Relaxed structures from a DFT study of these cases:
- an O vacancy with added N near the interface of amorphous SiO2 on amorphous InGaZnO4 (model 2)
- an O vacancy near the interface of amorphous SiO2 on amorphous InGaZnO4 (model 2)

They can include metastable forms and reference structures, such as a clean host or a free molecule. Learned potentials proposed many of the starting structures, and made any amorphous part.

A periodic cell (Ga20In20NO149Si35Zn20, charge +1), relaxed in r2SCAN:
245
Lattice="11 0 0 0 11 0 0 0 26.7144" pbc="T T T"
O 4.676 3.22 0.038
O 1.343 7.18 0.04
O 3.509 9.017 0.143
Zn 8.898 1.287 0.238
O 6.925 1.413 0.247
Zn 10.825 3.397 0.606
O 7.165 3.894 0.605
O 6.817 6.909 0.718
O 6.723 9.494 0.816
O 9.562 10.607 0.863
Ga 2.764 10.468 1.155
O 4.147 0.655 1.312
Zn 5.96 0.223 1.418
Zn 0.282 6.211 1.462
Zn 2.951 7.67 1.49
Zn 2.927 2.133 1.625
O 4.108 6.158 1.672
O 9.562 2.442 1.81
N 10.065 7.953 1.759
O 0.927 4.351 1.931
O 9.049 5.429 1.969
O 1.554 0.665 2.068
O 0.144 8.936 2.244
In 8.335 9.438 2.208
Zn 10.53 0.693 2.385
In 5.891 6.523 2.553
O 3.159 9.316 2.708
In 8.036 3.6 2.776
O 1.673 6.845 2.836
O 3.288 3.179 3.141
In 2.914 5.191 3.136
Ga 9.189 6.813 3.182
O 6.312 10.418 3.326
O 6.668 2.099 3.421
O 7.527 7.716 3.432
O 8.946 10.891 3.534
O 6.555 4.891 3.566
In 0.262 3.509 3.724
Ga 4.545 9.996 3.708
Ga 0.922 8.211 3.86
Zn 1.918 0.533 4.024
Zn 4.847 2.388 3.981
O 0.29 1.555 4.252
O 3.831 0.566 4.423
Ga 7.363 0.694 4.406
O 9.413 4.027 4.409
O 4.364 6.166 4.457
O 10.398 7.152 4.53
O 0.867 9.892 4.718
Zn 10.153 0.11 5.147
O 1.58 4.628 5.125
Zn 6.869 8.42 5.245
O 4.871 8.893 5.184
Ga 5.79 5.052 5.252
O 4.626 3.569 5.648
Ga 3.715 7.498 5.606
O 1.856 7.677 5.574
O 8.642 1.265 5.689
O 8.218 9.506 6.066
O 6.138 0.902 6.189
Ga 2.821 3.636 6.156
In 0.318 6.208 6.201
O 6.541 6.665 6.159
In 9.134 3.186 6.342
O 7.148 4.173 6.328
In 4.131 0.38 6.533
O 2.477 1.821 6.47
Ga 1.148 9.486 6.538
O 0.038 10.976 6.98
O 9.619 5.247 7.077
Zn 6.194 2.7 7.231
Ga 7.835 5.754 7.159
O 3.991 6.734 7.229
O 2.835 9.818 7.196
Zn 7.799 0.35 7.283
Ga 0.912 1.485 7.485
O 10.92 3.01 7.475
O 10.921 8.333 7.467
Ga 9.089 8.852 7.521
O 2.834 4.157 7.916
O 8.035 2.261 8.103
Zn 5.708 7.09 8.061
O 8.321 7.335 8.204
O 1.021 6.073 8.276
Ga 2.895 5.959 8.466
O 4.416 0.628 8.623
Zn 10.958 4.471 8.764
O 8.382 10.1 8.752
Zn 3.312 2.532 8.88
O 6.891 5.532 8.912
O 5.519 8.738 8.947
O 5.433 3.055 8.979
In 3.64 9.664 9.145
O 1.668 1.43 9.166
Ga 0.616 7.84 9.269
O 2.535 7.771 9.585
Ga 8.527 2.672 9.801
Ga 8.631 6.236 9.753
Ga 5.582 4.614 9.931
O 4.147 5.8 9.856
Zn 9.79 10.594 10.025
O 9.312 4.431 10.098
O 0.439 9.584 10.06
O 9.911 1.526 10.182
O 10.27 7.074 10.249
In 7.015 9.035 10.315
In 5.239 1.374 10.453
Ga 0.635 1.993 10.548
O 3.713 2.774 10.828
O 0.935 3.838 10.812
O 3.481 10.557 11.039
O 7.305 2.157 11.115
O 7.813 7.173 11.123
Ga 3.637 7.096 11.195
O 6.053 10.655 11.32
O 8.688 9.779 11.531
Ga 2.636 3.926 11.673
O 5.945 4.758 11.722
In 1.552 10.126 11.722
Zn 10.47 4.699 11.922
O 5.249 7.892 11.873
O 0.896 1.113 12.116
In 9.624 7.975 12.227
O 2.916 5.683 12.255
O 2.652 8.268 12.326
In 7.569 0.409 12.492
Zn 6.916 3.41 12.693
In 6.655 6.444 12.753
In 4.344 9.652 12.795
O 10.715 6.317 12.857
Zn 1.399 7.05 13.215
O 0.266 9.084 13.286
O 2.527 3.407 13.43
O 6.137 1.873 13.499
O 8.065 4.764 13.536
O 10.303 3.475 13.602
O 8.128 7.606 13.8
O 2.419 10.504 13.792
O 8.976 0.73 13.851
In 0.892 2.096 13.922
O 5.607 10.501 14.171
In 3.417 5.062 14.278
O 5.241 6.204 14.387
Si 1.112 9.86 14.471
Si 9.147 4.108 14.586
Si 5.582 1.01 14.768
O 0.149 0.074 15.002
O 2.127 6.492 15.093
Si 9.505 10.98 15.149
O 4.118 1.525 15.245
Si 8.138 8.103 15.343
O 8.944 9.491 15.333
O 8.265 3.026 15.416
O 3.995 8.23 15.582
Si 5.266 7.224 15.686
O 1.409 8.912 15.736
O 1.605 2.47 15.756
O 9.834 5 15.774
O 6.568 8.137 15.773
Si 2.494 7.767 16.05
O 6.574 1.154 16.052
Si 3.13 2.405 16.157
O 3.841 3.979 16.156
O 9.168 0.788 16.495
Si 7.965 1.86 16.49
O 8.829 7.217 16.483
O 5.051 6.219 16.938
Si 9.368 5.831 17.094
Si 4.625 4.74 17.424
O 2.535 7.53 17.63
O 3.152 1.954 17.693
O 5.9 3.884 17.824
O 8.209 5.069 17.932
O 7.964 2.422 17.998
O 10.526 6.177 18.17
O 0.735 0.787 18.422
Si 7.368 3.821 18.513
O 3.624 4.819 18.662
Si 2.006 1.77 18.812
Si 2.564 7.914 19.204
O 1.38 3.18 19.292
O 9.844 9.791 19.266
O 2.976 9.45 19.474
Si 10.84 0.06 19.577
Si 10.834 6.544 19.728
O 1.121 7.513 19.786
O 2.877 1.074 19.992
O 3.645 7.037 20.005
O 7.296 3.799 20.119
Si 3.777 5.446 20.159
O 9.924 1.146 20.383
O 9.674 7.437 20.447
O 0.094 5.141 20.524
Si 2.538 10.595 20.545
Si 9.273 9 20.609
O 0.94 10.498 20.639
Si 1.235 3.989 20.686
O 5.227 5.218 20.759
O 2.626 4.752 21.046
O 7.678 9.071 20.961
Si 6.474 4.422 21.369
Si 9.395 0.598 21.823
O 0.987 2.869 21.832
O 7.772 0.557 21.932
O 9.804 9.979 21.854
O 3.155 10.467 22.005
O 7.41 5.461 22.143
Si 7.221 10.032 22.217
O 5.88 3.276 22.337
O 5.629 9.922 22.302
O 10.044 1.516 22.982
Si 4.375 10.623 23.027
Si 0.472 2.254 23.228
O 8.817 7.384 23.332
O 4.803 1.13 23.395
O 9.623 4.965 23.443
Si 8.26 5.861 23.446
Si 5.267 2.642 23.671
O 7.801 9.697 23.707
O 1.374 1.18 24.074
O 3.913 3.395 24.231
O 0.504 3.487 24.272
Si 8.862 8.648 24.338
O 0.891 6.061 24.402
O 3.904 9.893 24.383
Si 10.78 4.889 24.539
O 10.322 9.155 24.743
O 7.455 5.611 24.798
O 6.379 2.777 24.852
O 3.175 7.342 24.853
O 5.579 8.227 25.437
Si 4.015 8.636 25.368
Si 2.04 6.391 25.492
Si 1.2 1.188 25.701
Si 3.401 3.521 25.754
O 8.223 8.174 25.792
O 2.678 4.949 25.991
O 10.226 4.892 26.097
O 10.773 1.771 26.203
O 2.349 2.32 26.271
O 1.5 10.706 26.331
Si 6.275 2.837 26.476
Si 6.765 8.246 26.507
In 8.243 5.545 26.665
In 10.884 9.212 26.689

A periodic cell (Ga20In20NO149Si35Zn20, charge +1), relaxed in r2SCAN:
245
Lattice="11 0 0 0 11 0 0 0 26.7144" pbc="T T T"
In 8.287 5.589 0.011
O 1.587 7.019 0.046
In 10.871 9.326 0.019
O 3.566 8.997 0.079
Zn 8.943 1.284 0.239
O 6.981 1.416 0.236
Zn 10.835 3.423 0.597
O 7.213 3.902 0.601
O 6.819 6.929 0.758
O 6.643 9.518 0.817
O 9.532 10.629 1.012
Ga 2.794 10.443 1.073
Zn 5.88 0.257 1.294
O 4.097 0.701 1.263
Zn 3.031 7.619 1.43
Zn 0.441 6.212 1.457
Zn 2.821 2.119 1.617
O 4.126 6.052 1.639
O 9.573 2.485 1.799
N 10.818 8.111 1.82
O 0.957 4.345 1.946
O 1.513 0.591 2.013
O 9.086 5.424 2.009
O 9.381 8.069 2.066
Zn 10.486 0.773 2.422
In 8.075 9.634 2.376
In 5.827 6.553 2.578
O 3.202 9.318 2.609
In 8.038 3.606 2.776
O 1.829 6.877 2.915
O 3.23 3.138 3.139
In 2.933 5.154 3.143
Ga 8.905 6.713 3.314
O 6.249 10.535 3.316
O 6.623 2.206 3.504
O 7.327 7.768 3.537
O 8.859 0.053 3.611
O 6.702 5.026 3.627
In 0.264 3.528 3.748
Ga 0.701 8.131 3.669
Ga 4.514 9.997 3.683
Zn 1.866 0.425 3.949
Zn 4.771 2.368 3.994
O 0.302 1.547 4.22
O 3.761 0.544 4.414
O 9.406 3.989 4.436
Ga 7.291 0.808 4.506
O 4.367 6.166 4.452
O 10.298 7.044 4.492
O 0.722 9.795 4.551
Zn 10.108 0.167 5.154
O 1.561 4.636 5.151
O 4.787 8.903 5.176
Ga 5.798 5.065 5.263
Zn 6.756 8.427 5.359
O 4.601 3.6 5.636
Ga 3.628 7.489 5.574
O 1.77 7.683 5.59
O 8.615 1.295 5.79
O 8.138 9.514 6.109
O 6.098 0.918 6.188
Ga 2.81 3.668 6.187
In 0.271 6.218 6.205
O 6.489 6.656 6.233
In 9.119 3.209 6.393
O 7.127 4.175 6.357
Ga 1.115 9.413 6.416
In 4.085 0.369 6.519
O 2.49 1.855 6.513
O 0.085 10.961 6.873
O 9.588 5.249 7.108
Ga 7.798 5.752 7.214
O 3.926 6.749 7.208
O 2.773 9.825 7.159
Zn 7.771 0.364 7.344
Zn 6.169 2.712 7.254
Ga 0.911 1.461 7.478
O 10.907 2.986 7.511
O 10.866 8.344 7.457
Ga 9.039 8.852 7.542
O 2.801 4.18 7.949
Zn 5.627 7.058 8.105
O 7.991 2.277 8.154
O 8.291 7.335 8.242
O 0.98 6.087 8.286
Ga 2.854 5.989 8.473
O 4.404 0.609 8.606
Zn 10.973 4.459 8.789
O 8.354 10.103 8.784
Zn 3.278 2.529 8.877
O 5.379 3.054 8.985
O 6.884 5.508 8.955
O 5.479 8.728 8.962
In 3.594 9.663 9.114
O 1.646 1.402 9.171
Ga 0.577 7.859 9.257
O 2.502 7.779 9.581
Ga 8.509 2.681 9.84
O 4.167 5.849 9.827
Ga 8.624 6.233 9.779
Ga 5.554 4.603 9.954
O 9.309 4.432 10.127
O 0.412 9.596 10.068
Zn 9.754 10.591 10.068
O 9.886 1.524 10.214
O 10.255 7.09 10.265
In 6.971 9.015 10.345
In 5.201 1.356 10.448
Ga 0.619 1.985 10.55
O 3.683 2.767 10.832
O 0.924 3.834 10.807
O 3.47 10.557 11.022
O 7.27 2.162 11.131
O 7.802 7.166 11.146
Ga 3.639 7.11 11.193
O 6.031 10.659 11.339
O 8.654 9.772 11.559
Ga 2.619 3.927 11.679
O 5.898 4.758 11.748
In 1.546 10.13 11.719
Zn 10.46 4.704 11.927
O 5.253 7.904 11.88
O 0.899 1.12 12.123
O 2.919 5.688 12.241
In 9.616 7.976 12.242
O 2.655 8.276 12.323
In 7.549 0.416 12.51
Zn 6.895 3.415 12.703
In 6.65 6.442 12.768
In 4.342 9.67 12.793
O 10.717 6.32 12.863
Zn 1.398 7.061 13.214
O 0.269 9.087 13.292
O 2.517 3.424 13.439
O 6.136 1.881 13.522
O 8.061 4.769 13.527
O 10.299 3.482 13.602
O 8.983 0.759 13.842
O 8.128 7.604 13.815
O 2.422 10.509 13.79
In 0.886 2.105 13.928
O 5.61 10.507 14.185
In 3.42 5.075 14.276
O 5.244 6.214 14.4
Si 1.115 9.868 14.473
Si 9.144 4.122 14.582
Si 5.583 1.016 14.788
O 0.149 0.084 14.998
Si 9.503 0.005 15.141
O 2.136 6.51 15.091
O 4.115 1.529 15.248
Si 8.146 8.121 15.35
O 8.923 9.524 15.315
O 8.261 3.049 15.421
O 4.006 8.244 15.588
Si 5.272 7.233 15.7
O 1.418 8.927 15.743
O 1.606 2.482 15.76
O 9.838 5.025 15.756
O 6.582 8.133 15.799
O 6.575 1.171 16.072
Si 2.504 7.781 16.053
Si 3.133 2.418 16.157
O 3.848 3.99 16.16
O 9.174 0.812 16.49
Si 7.969 1.883 16.499
O 8.881 7.263 16.485
O 5.049 6.228 16.95
Si 9.392 5.86 17.08
Si 4.634 4.745 17.432
O 2.549 7.538 17.633
O 3.167 1.963 17.69
O 5.919 3.899 17.827
O 8.213 5.11 17.897
O 7.987 2.456 18.004
O 10.553 6.176 18.163
O 0.758 0.783 18.423
Si 7.393 3.862 18.506
O 3.649 4.812 18.681
Si 2.025 1.772 18.811
Si 2.59 7.914 19.209
O 1.398 3.18 19.292
O 9.891 9.773 19.268
O 2.998 9.45 19.484
Si 10.868 0.055 19.581
Si 10.863 6.537 19.723
O 1.149 7.504 19.791
O 2.905 1.08 19.983
O 3.674 7.035 20.005
O 7.354 3.886 20.111
Si 3.8 5.444 20.177
O 9.933 1.134 20.372
O 0.109 5.135 20.516
O 9.709 7.422 20.454
Si 2.567 10.606 20.546
Si 9.314 8.985 20.61
Si 1.252 3.99 20.686
O 0.969 10.513 20.652
O 5.241 5.216 20.801
O 7.721 9.034 20.949
O 2.639 4.755 21.054
Si 6.525 4.456 21.382
Si 9.396 0.587 21.811
O 0.986 2.875 21.829
O 7.774 0.523 21.901
O 9.826 9.974 21.856
O 3.196 10.503 22.002
O 7.425 5.504 22.192
O 5.65 9.827 22.236
Si 7.24 9.992 22.195
O 5.987 3.25 22.309
O 10.028 1.522 22.967
Si 4.449 10.584 22.991
Si 0.457 2.257 23.216
O 4.997 1.052 23.359
O 8.872 7.416 23.394
O 9.659 5.001 23.453
Si 8.298 5.896 23.488
Si 5.395 2.581 23.634
O 7.792 9.699 23.707
O 1.366 1.175 24.042
O 3.999 3.257 24.171
O 0.485 3.47 24.282
O 3.965 9.869 24.347
O 0.968 6.032 24.392
Si 8.873 8.697 24.379
Si 10.819 4.903 24.547
O 6.495 2.776 24.821
O 3.278 7.296 24.768
O 10.304 9.283 24.789
O 7.511 5.646 24.85
Si 4.081 8.599 25.313
Si 2.179 6.314 25.436
O 5.649 8.207 25.409
Si 1.221 1.184 25.668
Si 3.492 3.428 25.689
O 2.813 4.866 25.869
O 8.264 8.229 25.854
O 10.268 4.922 26.108
O 10.805 1.752 26.222
O 2.388 2.287 26.233
O 1.534 10.695 26.273
Si 6.354 2.845 26.443
Si 6.784 8.255 26.534
O 4.753 3.161 26.699

A periodic cell (Ga20In20NO149Si35Zn20, net moment 1 μB), relaxed in r2SCAN:
245
Lattice="11 0 0 0 11 0 0 0 26.7144" pbc="T T T"
In 8.184 5.652 0.012
O 6.909 1.378 0.124
O 1.272 6.997 0.11
Zn 8.905 1.125 0.211
In 0.031 9.098 0.213
O 3.585 9.08 0.239
Zn 10.6 3.393 0.537
O 7.17 3.884 0.568
O 6.646 6.895 0.818
Zn 5.792 0.112 0.933
O 6.795 9.49 0.907
O 9.671 10.572 0.985
Ga 2.535 10.53 1.133
Zn 0.109 6.122 1.543
Zn 2.796 7.7 1.615
O 9.383 2.43 1.728
Zn 2.25 2.582 1.664
O 3.957 6.154 1.703
O 4.179 0.145 1.825
O 0.862 4.095 1.883
O 9.17 5.587 1.926
O 1.485 9.18 1.867
N 10.128 8.137 2.038
O 1.502 0.87 2.062
In 8.395 9.398 2.401
Zn 10.45 0.827 2.453
In 7.884 3.548 2.682
In 5.619 6.881 2.705
O 1.395 6.678 2.942
O 3.27 3.245 3.09
In 2.893 5.256 3.262
O 6.529 2.153 3.426
O 4.062 8.467 3.352
Ga 4.615 10.196 3.436
O 8.89 0.056 3.534
O 7.477 7.757 3.506
Ga 0.444 8.21 3.542
O 6.865 5.224 3.604
Ga 8.683 6.224 3.689
O 6.422 10.307 3.726
In 0.2 3.642 3.837
Zn 4.688 2.349 3.997
Zn 1.808 0.584 4.054
O 0.211 1.661 4.26
O 9.283 4.258 4.319
O 3.721 0.484 4.435
Ga 7.306 0.819 4.472
O 4.43 6.166 4.479
O 0.614 9.858 4.523
O 10.127 7.033 4.601
O 1.583 4.663 5.146
Zn 10.026 0.135 5.174
Zn 6.856 8.768 5.159
Ga 5.833 5.143 5.273
Ga 3.662 7.726 5.341
O 1.776 7.793 5.499
O 4.634 3.63 5.583
O 8.625 1.471 5.665
O 4.948 9.068 5.86
O 6.621 6.783 6.14
O 8.318 9.661 6.096
O 6.144 0.995 6.199
Ga 2.844 3.645 6.165
In 0.291 6.341 6.219
O 2.51 1.828 6.408
In 9.098 3.34 6.418
O 7.105 4.265 6.373
Ga 1.079 9.453 6.373
In 4.218 0.16 6.49
O 0.033 0.001 6.874
O 3.896 6.778 7.007
O 9.561 5.348 7.134
Zn 6.156 2.746 7.219
O 2.644 9.926 7.236
Zn 7.858 0.462 7.299
Ga 7.745 5.866 7.307
Ga 0.942 1.488 7.399
O 10.954 3.05 7.418
Zn 5.489 7.803 7.432
O 10.88 8.352 7.462
Ga 9.063 8.89 7.564
O 2.841 4.171 7.918
O 8.051 2.328 8.124
O 1.071 6.11 8.247
Ga 2.983 6.012 8.364
O 8.229 7.452 8.355
O 4.427 0.64 8.575
Zn 3.339 2.511 8.837
Zn 0.114 4.46 8.767
O 8.37 10.172 8.773
O 5.415 3.097 8.97
O 7.203 5.279 9.041
O 5.415 8.784 9.006
O 1.667 1.433 9.1
In 3.525 9.745 9.138
Ga 0.654 7.856 9.238
O 2.568 7.793 9.564
Ga 8.592 2.73 9.811
O 4.194 5.812 9.795
Ga 8.729 6.193 9.799
Ga 5.662 4.679 9.888
Zn 9.812 10.599 10.03
O 0.475 9.6 10.051
O 9.944 1.531 10.179
O 9.49 4.402 10.165
O 10.335 7.085 10.254
In 7.029 8.959 10.26
In 5.294 1.372 10.39
Ga 0.683 1.989 10.515
O 3.698 2.66 10.822
O 1.032 3.827 10.794
O 3.479 10.6 11.04
O 7.345 2.169 11.096
Ga 3.696 7.11 11.123
O 7.878 7.136 11.162
O 6.085 10.642 11.286
O 8.711 9.749 11.517
Ga 2.737 3.924 11.631
O 5.915 4.756 11.725
In 1.568 10.125 11.735
O 5.306 7.888 11.846
Zn 10.564 4.687 11.916
O 0.903 1.113 12.099
O 2.98 5.693 12.213
In 9.655 7.959 12.234
O 2.712 8.277 12.295
In 7.618 0.406 12.431
Zn 6.916 3.406 12.662
In 6.684 6.43 12.749
In 4.407 9.671 12.723
O 10.771 6.308 12.863
Zn 1.459 7.055 13.156
O 0.299 9.073 13.291
O 2.581 3.424 13.405
O 6.178 1.855 13.485
O 8.073 4.745 13.538
O 10.339 3.476 13.611
O 8.974 0.719 13.849
O 8.162 7.583 13.823
O 2.437 10.512 13.794
In 0.948 2.107 13.886
In 3.459 5.08 14.241
O 5.609 10.485 14.172
O 5.272 6.222 14.394
Si 1.137 9.863 14.473
Si 9.17 4.105 14.578
Si 5.611 0.998 14.748
O 0.165 0.073 14.997
O 2.167 6.5 15.072
Si 9.523 10.979 15.141
O 4.154 1.534 15.235
O 8.974 9.488 15.342
O 8.299 3.027 15.428
Si 8.163 8.105 15.352
O 4.024 8.236 15.616
O 1.633 2.474 15.732
Si 5.295 7.234 15.694
O 1.435 8.918 15.744
O 9.845 5.013 15.769
O 6.595 8.15 15.79
O 6.596 1.147 16.043
Si 2.516 7.766 16.04
Si 3.157 2.408 16.139
O 3.865 3.982 16.15
O 9.188 0.782 16.494
Si 7.985 1.853 16.484
O 8.845 7.229 16.511
O 5.095 6.216 16.944
Si 9.378 5.832 17.092
Si 4.645 4.741 17.415
O 2.535 7.508 17.623
O 3.157 1.936 17.675
O 5.905 3.874 17.846
O 8.218 5.061 17.92
O 7.972 2.411 17.999
O 10.523 6.176 18.188
O 0.747 0.763 18.466
Si 7.384 3.814 18.509
O 3.633 4.83 18.647
Si 2.029 1.753 18.81
Si 2.569 7.913 19.187
O 1.409 3.168 19.285
O 2.974 9.452 19.449
O 9.883 9.755 19.352
Si 10.868 0.04 19.637
Si 10.852 6.54 19.738
O 1.128 7.522 19.784
O 2.916 1.069 19.989
O 3.649 7.044 20.002
O 7.335 3.817 20.12
Si 3.798 5.452 20.142
O 9.922 1.115 20.424
O 0.13 5.136 20.519
O 9.712 7.409 20.517
Si 2.587 10.59 20.548
Si 1.268 3.987 20.673
O 5.258 5.238 20.727
Si 9.322 8.972 20.706
O 0.99 10.517 20.701
O 2.662 4.742 21.036
O 7.74 9.014 21.108
Si 6.486 4.428 21.358
O 0.993 2.879 21.819
Si 9.409 0.58 21.876
O 9.862 9.973 21.93
O 7.792 0.5 22.032
O 3.275 10.423 21.972
O 7.389 5.459 22.183
O 5.855 3.253 22.273
Si 7.295 9.967 22.377
O 5.709 9.809 22.485
O 10.038 1.549 22.999
Si 4.421 10.566 23.08
Si 0.469 2.286 23.216
O 4.871 1.081 23.404
O 9.623 4.968 23.424
O 8.819 7.366 23.443
Si 8.247 5.842 23.492
Si 5.286 2.618 23.627
O 7.917 9.694 23.869
O 1.386 1.21 24.03
O 3.919 3.332 24.195
O 0.494 3.501 24.274
O 0.921 6.036 24.413
O 3.863 9.884 24.427
Si 10.769 4.906 24.538
Si 8.914 8.579 24.513
O 6.424 2.816 24.775
O 7.438 5.562 24.833
O 3.163 7.352 24.98
O 10.363 9.027 24.985
O 5.6 8.311 25.483
Si 4.007 8.655 25.465
Si 2.041 6.337 25.555
Si 1.174 1.214 25.653
Si 3.425 3.47 25.727
O 8.203 8.043 25.923
O 2.736 4.9 25.967
O 10.727 1.753 26.148
O 10.154 4.909 26.068
O 2.328 2.323 26.259
O 1.532 10.761 26.253
Si 6.306 2.845 26.396
Si 6.731 8.22 26.612
O 4.704 3.099 26.693

A periodic cell (Ga20In20NO149Si35Zn20, net moment 1 μB), relaxed in r2SCAN:
245
Lattice="11 0 0 0 11 0 0 0 26.7144" pbc="T T T"
O 6.904 1.317 0.112
In 8.451 5.74 0.098
O 1.529 6.704 0.073
O 3.421 9.058 0.057
Zn 8.881 0.996 0.246
O 7.166 3.877 0.544
Zn 10.555 3.283 0.583
N 9.98 7.236 0.624
Zn 5.62 0.142 0.792
O 6.833 6.931 0.798
O 6.494 9.439 0.956
O 9.506 10.368 1.134
Ga 2.382 10.462 1.088
Zn 2.774 7.6 1.275
Zn 0.232 6.127 1.578
Zn 2.194 2.577 1.682
O 4.058 0.025 1.776
O 9.37 2.269 1.755
O 4.047 6.269 1.764
O 1.367 9.07 1.797
O 0.816 4.088 1.902
O 1.46 0.844 2.072
O 9.023 5.245 2.156
Zn 10.437 0.747 2.528
In 8.053 9.516 2.461
In 7.877 3.488 2.636
In 5.824 6.69 2.627
O 3.348 3.343 2.953
O 1.444 6.72 3.008
In 2.964 5.33 3.338
O 6.544 2.126 3.46
O 7.51 7.749 3.482
Ga 4.502 10.273 3.451
Ga 1.505 8.503 3.643
O 8.857 10.998 3.65
O 6.829 5.168 3.737
O 3.448 8.786 3.714
O 6.33 10.283 3.743
Ga 8.67 6.043 3.832
In 0.141 3.701 3.855
Zn 4.715 2.468 3.976
Zn 1.871 0.772 4.162
O 0.196 1.706 4.27
O 3.802 0.666 4.453
O 9.241 4.127 4.492
O 4.502 6.369 4.472
Ga 7.273 0.82 4.57
O 0.852 10.013 4.589
O 9.936 6.945 4.742
O 1.58 4.684 5.141
Zn 10.061 0.2 5.217
Zn 6.885 8.694 5.22
Ga 5.78 5.212 5.37
O 4.537 3.755 5.516
Ga 3.695 7.814 5.478
O 1.764 7.814 5.565
O 8.619 1.445 5.752
O 5.017 9.106 5.959
Ga 2.794 3.667 6.194
In 0.219 6.381 6.228
O 6.643 6.809 6.212
O 8.275 9.657 6.168
O 6.149 1.03 6.257
O 2.464 1.838 6.396
In 4.23 0.195 6.517
In 9.081 3.332 6.496
O 7.04 4.284 6.473
Ga 1.075 9.514 6.453
O 0.014 0.032 6.934
O 3.94 6.776 7.058
Zn 6.206 2.734 7.341
O 9.545 5.331 7.298
O 2.678 9.925 7.264
Zn 7.878 0.446 7.366
Ga 7.733 5.857 7.393
Ga 0.936 1.52 7.459
O 10.955 3.07 7.467
Zn 5.531 7.825 7.525
O 10.875 8.388 7.506
Ga 9.05 8.887 7.617
O 2.857 4.179 7.945
O 8.063 2.327 8.199
O 1.075 6.139 8.24
Ga 2.98 6.021 8.4
O 8.206 7.468 8.429
O 4.432 0.663 8.608
Zn 0.042 4.529 8.77
O 8.39 10.178 8.838
Zn 3.352 2.545 8.9
O 1.688 1.449 9.142
O 5.414 3.1 9.05
O 7.193 5.294 9.132
O 5.416 8.796 9.094
In 3.535 9.77 9.184
Ga 0.668 7.872 9.274
O 2.582 7.804 9.585
O 4.182 5.811 9.84
Ga 8.612 2.742 9.882
Ga 8.737 6.205 9.861
Ga 5.655 4.686 9.966
O 0.516 9.622 10.089
Zn 9.846 10.611 10.078
O 9.973 1.546 10.224
O 9.497 4.418 10.23
O 10.351 7.101 10.287
In 7.054 8.967 10.323
In 5.273 1.362 10.465
Ga 0.709 2.023 10.561
O 1.054 3.853 10.846
O 3.695 2.676 10.884
O 7.356 2.182 11.144
O 3.514 10.638 11.086
Ga 3.715 7.129 11.16
O 7.903 7.151 11.229
O 6.116 10.649 11.343
O 8.749 9.763 11.568
Ga 2.75 3.96 11.687
O 5.893 4.773 11.802
In 1.595 10.153 11.787
O 5.327 7.896 11.893
Zn 10.594 4.71 11.959
O 0.935 1.137 12.141
O 2.996 5.73 12.265
In 9.68 7.974 12.295
O 2.736 8.31 12.317
In 7.66 0.426 12.47
Zn 6.921 3.417 12.702
In 6.704 6.445 12.809
In 4.436 9.681 12.771
O 10.805 6.331 12.902
Zn 1.488 7.091 13.213
O 0.335 9.085 13.352
O 6.221 1.847 13.516
O 2.599 3.465 13.459
O 10.348 3.479 13.624
O 8.089 4.76 13.553
O 2.469 10.524 13.839
O 9.02 0.75 13.883
In 0.969 2.135 13.928
O 8.183 7.605 13.877
O 5.643 10.483 14.225
In 3.49 5.121 14.288
O 5.301 6.263 14.453
Si 1.171 9.884 14.532
Si 9.183 4.114 14.59
Si 5.646 1.002 14.782
O 0.197 0.098 15.044
O 2.203 6.543 15.122
Si 9.554 0.012 15.181
O 4.181 1.554 15.215
Si 8.2 8.132 15.404
O 8.992 9.525 15.378
O 8.308 3.051 15.453
O 4.06 8.271 15.69
O 1.672 2.505 15.767
O 9.874 5.031 15.754
Si 5.327 7.264 15.763
O 1.473 8.953 15.812
O 6.64 8.161 15.87
O 6.615 1.173 16.086
Si 3.207 2.432 16.137
Si 2.551 7.796 16.111
O 3.93 3.998 16.163
O 9.213 0.819 16.531
Si 8.003 1.885 16.525
O 8.927 7.263 16.539
O 5.112 6.238 17.001
Si 9.44 5.845 17.087
Si 4.676 4.753 17.454
O 3.237 1.934 17.66
O 2.565 7.522 17.69
O 5.947 3.918 17.908
O 8.269 5.098 17.92
O 8.001 2.455 18.033
O 10.629 6.132 18.145
O 0.82 0.701 18.332
Si 7.437 3.868 18.549
Si 2.058 1.721 18.739
O 3.632 4.805 18.658
O 9.945 9.675 19.148
O 1.397 3.122 19.205
Si 2.595 7.87 19.271
Si 10.885 10.989 19.468
O 3.013 9.398 19.57
Si 10.878 6.476 19.716
O 1.151 7.458 19.845
O 2.918 1.045 19.936
O 3.661 6.972 20.07
O 9.896 1.071 20.181
O 7.427 3.914 20.159
Si 3.783 5.374 20.177
O 9.684 7.352 20.394
O 0.109 5.058 20.487
Si 9.286 8.921 20.476
Si 1.24 3.895 20.62
O 0.948 10.516 20.612
Si 2.549 10.604 20.557
O 7.674 8.974 20.744
O 5.227 5.124 20.775
O 2.625 4.645 21.026
Si 6.512 4.407 21.408
O 7.679 0.48 21.605
Si 9.304 0.542 21.605
O 0.956 2.736 21.714
O 9.748 9.938 21.705
O 5.553 9.769 22.008
Si 7.149 9.958 21.957
O 3.133 10.586 22.038
O 5.955 3.134 22.238
O 7.282 5.47 22.317
O 9.905 1.469 22.779
Si 4.453 10.503 22.939
Si 0.353 2.138 23.082
O 5.139 0.895 23.39
O 9.579 5.026 23.415
O 8.748 7.451 23.401
O 7.676 9.749 23.48
Si 5.411 2.469 23.585
Si 8.221 5.919 23.562
O 1.21 1.054 23.955
O 3.958 3.036 24.098
O 0.365 3.346 24.132
Si 8.713 8.803 24.3
O 3.983 9.745 24.273
O 0.923 5.851 24.376
Si 10.725 4.766 24.494
O 10.123 9.417 24.735
O 6.5 2.804 24.75
O 3.113 7.25 24.781
O 7.528 5.701 24.972
Si 3.935 8.537 25.333
Si 2.126 6.131 25.421
O 5.46 8.063 25.528
Si 1.049 1.115 25.577
Si 3.452 3.237 25.616
O 7.987 8.522 25.74
O 2.895 4.726 25.77
O 10.174 4.659 26.021
O 10.627 1.64 26.145
O 2.267 2.182 26.157
O 1.354 10.66 26.228
Si 6.351 2.815 26.37
O 4.71 2.893 26.621
Si 6.655 8.23 26.566
In 10.761 9.082 26.689
